Relaxed point defects in SnMoO4 (Cmmm)

Each is one defect in a periodic cell, named by the atoms that it adds and removes. Nearby atoms may have rearranged, and its site needn't be the most stable one. Unless it was free, the lattice is the bulk crystal's, which may come from another functional.

One O vacancy (Mo12O47Sn12, net moment 24 μB), relaxed in r2SCAN:
71
Lattice="6.648 -6.6805 0 -6.648 -6.6805 0 0 0 -9.5888" pbc="T T T"
O 0.02 -12.037 -8.002
Mo -0.013 -10.041 -7.993
O -3.352 -8.715 -8.001
O 3.317 -8.697 -7.991
O -0.02 -8.004 -7.998
Mo -3.332 -6.681 -7.996
Mo 3.37 -6.681 -8.027
O -0.02 -5.357 -7.998
O 3.317 -4.664 -7.991
O -3.352 -4.646 -8.001
Mo -0.013 -3.32 -7.993
O 0.02 -1.324 -8.002
O -1.275 -10.035 -6.39
O 1.243 -10.011 -6.397
Sn 3.308 -10.02 -6.395
O -4.592 -6.681 -6.394
O -2.064 -6.681 -6.392
Sn 0.006 -6.681 -6.398
O 2.063 -6.681 -6.398
O 4.58 -6.681 -6.401
Sn 6.634 -6.681 -6.407
O -1.275 -3.326 -6.39
O 1.243 -3.35 -6.397
Sn 3.308 -3.341 -6.395
O -0.004 -12.043 -4.794
Mo -0.019 -10.022 -4.794
O -3.342 -8.697 -4.794
O 3.312 -8.701 -4.794
O -0.012 -8.002 -4.794
Mo -3.335 -6.681 -4.794
Mo 3.312 -6.681 -4.794
O -0.012 -5.359 -4.794
O -3.342 -4.664 -4.794
O 3.312 -4.66 -4.794
Mo -0.019 -3.339 -4.794
O -0.004 -1.318 -4.794
O -1.275 -10.035 -3.198
O 1.243 -10.011 -3.192
Sn 3.308 -10.02 -3.193
O -4.592 -6.681 -3.195
O -2.064 -6.681 -3.197
Sn 0.006 -6.681 -3.191
O 2.063 -6.681 -3.191
O 4.58 -6.681 -3.188
Sn 6.634 -6.681 -3.181
O -1.275 -3.326 -3.198
O 1.243 -3.35 -3.192
Sn 3.308 -3.341 -3.193
O 0.02 -12.037 -1.586
Mo -0.013 -10.041 -1.596
O -3.352 -8.715 -1.588
O 3.317 -8.697 -1.598
O -0.02 -8.004 -1.59
Mo -3.332 -6.681 -1.593
Mo 3.37 -6.681 -1.561
O -0.02 -5.357 -1.59
O 3.317 -4.664 -1.598
O -3.352 -4.646 -1.588
Mo -0.013 -3.32 -1.596
O 0.02 -1.324 -1.586
O -1.267 -10.017 0
O 1.251 -10.035 0
Sn 3.316 -10.006 0
Sn -6.025 -6.681 0
O -2.111 -6.681 0
Sn 0.001 -6.681 0
O 2.064 -6.681 0
O 4.559 -6.681 0
Sn 3.316 -3.356 0
O -1.267 -3.344 0
O 1.251 -3.326 0
